Relaxed crystal structures

RbCu2I3 (Pnma), relaxed in r2SCAN+rVV10:
{"group": "Pnma", "cell": {"a": 13.708, "b": 5.184, "c": 11.111}, "sites": [["Rb", "4c", 0.1801, 0.25, 0.0245], ["Cu", "8d", 0.021, 0.001, 0.3394], ["I", "4c", 0.1092, 0.25, 0.5242], ["I", "4c", 0.3311, 0.25, 0.7504], ["I", "4c", 0.4272, 0.25, 0.3282]]}

CuI (P-3m1), relaxed in r2SCAN+rVV10:
{"group": "P-3m1", "cell": {"a": 4.095, "c": 7.211}, "sites": [["Cu", "2d", "1/3", "2/3", 0.5926], ["I", "2d", "1/3", "2/3", 0.2356]]}

CuI (P-3m1), relaxed in r2SCAN:
{"group": "P-3m1", "cell": {"a": 4.137, "c": 7.469}, "sites": [["Cu", "2d", "1/3", "2/3", 0.5912], ["I", "2d", "1/3", "2/3", 0.2455]]}

CuNbN2 (R-3m), relaxed in r2SCAN+rVV10:
{"group": "R-3m", "cell": {"a": 3.136, "c": 17.328}, "sites": [["Cu", "3a", 0, 0, 0], ["Nb", "3b", 0, 0, 0.5], ["N", "6c", 0, 0, 0.1056]]}

MnCu (P4/nmm), relaxed in r2SCAN+rVV10:
{"group": "P4/nmm", "origin": 2, "cell": {"a": 3.067, "c": 5.413}, "sites": [["Cu", "2c", 0.25, 0.25, 0.1164], ["Mn", "2c", 0.25, 0.25, 0.6305]]}

MnCuAs (P4/nmm), relaxed in r2SCAN+rVV10:
{"group": "P4/nmm", "origin": 2, "cell": {"a": 3.771, "c": 6.258}, "sites": [["Cu", "2a", 0.75, 0.25, 0], ["Mn", "2c", 0.25, 0.25, 0.6597], ["As", "2c", 0.25, 0.25, 0.2637]]}

Mn3Cu4As3 (Cmcm), relaxed in r2SCAN+rVV10:
{"group": "Cmcm", "cell": {"a": 3.723, "b": 41.321, "c": 3.736}, "sites": [["Cu", "4c", 0, 0.9783, 0.25], ["Cu", "4c", 0, 0.5207, 0.25], ["Cu", "4c", 0, 0.8264, 0.25], ["Cu", "4c", 0, 0.6736, 0.25], ["As", "4c", 0, 0.0618, 0.25], ["As", "4c", 0, 0.3669, 0.25], ["As", "4c", 0, 0.2142, 0.25], ["Mn", "4c", 0, 0.4277, 0.25], ["Mn", "4c", 0, 0.1214, 0.25], ["Mn", "4c", 0, 0.2743, 0.25]]}

Mn3Cu4P3 (Cmcm), relaxed in r2SCAN+rVV10:
{"group": "Cmcm", "cell": {"a": 3.571, "b": 40.215, "c": 3.579}, "sites": [["Cu", "4c", 0, 0.9763, 0.25], ["Cu", "4c", 0, 0.5226, 0.25], ["Cu", "4c", 0, 0.8259, 0.25], ["Cu", "4c", 0, 0.6741, 0.25], ["P", "4c", 0, 0.0625, 0.25], ["P", "4c", 0, 0.366, 0.25], ["P", "4c", 0, 0.2143, 0.25], ["Mn", "4c", 0, 0.4241, 0.25], ["Mn", "4c", 0, 0.1201, 0.25], ["Mn", "4c", 0, 0.272, 0.25]]}

Mn2Cu2BeP2 (Cmcm), relaxed in r2SCAN+rVV10:
{"group": "Cmcm", "cell": {"a": 3.507, "b": 27.67, "c": 3.527}, "sites": [["Cu", "4c", 0, 0.9649, 0.25], ["Cu", "4c", 0, 0.5331, 0.25], ["Be", "4c", 0, 0.7499, 0.25], ["P", "4c", 0, 0.0928, 0.25], ["P", "4c", 0, 0.3017, 0.25], ["Mn", "4c", 0, 0.3878, 0.25], ["Mn", "4c", 0, 0.1759, 0.25]]}

CuBr (P-3m1), relaxed in r2SCAN+rVV10:
{"group": "P-3m1", "cell": {"a": 3.87, "c": 6.679}, "sites": [["Cu", "2d", "1/3", "2/3", 0.5985], ["Br", "2d", "1/3", "2/3", 0.2311]]}

LaCuSe2 (P21/c), relaxed in r2SCAN+rVV10:
{"group": "P2_1/c", "cell": {"a": 6.785, "b": 7.569, "c": 7.206, "beta": 97.14}, "sites": [["La", "4e", 0.3099, 0.0503, 0.2002], ["Cu", "4e", 0.065, 0.659, 0.0478], ["Se", "4e", 0.0953, 0.3881, 0.2771], ["Se", "4e", 0.5918, 0.2756, -0.0007]]}
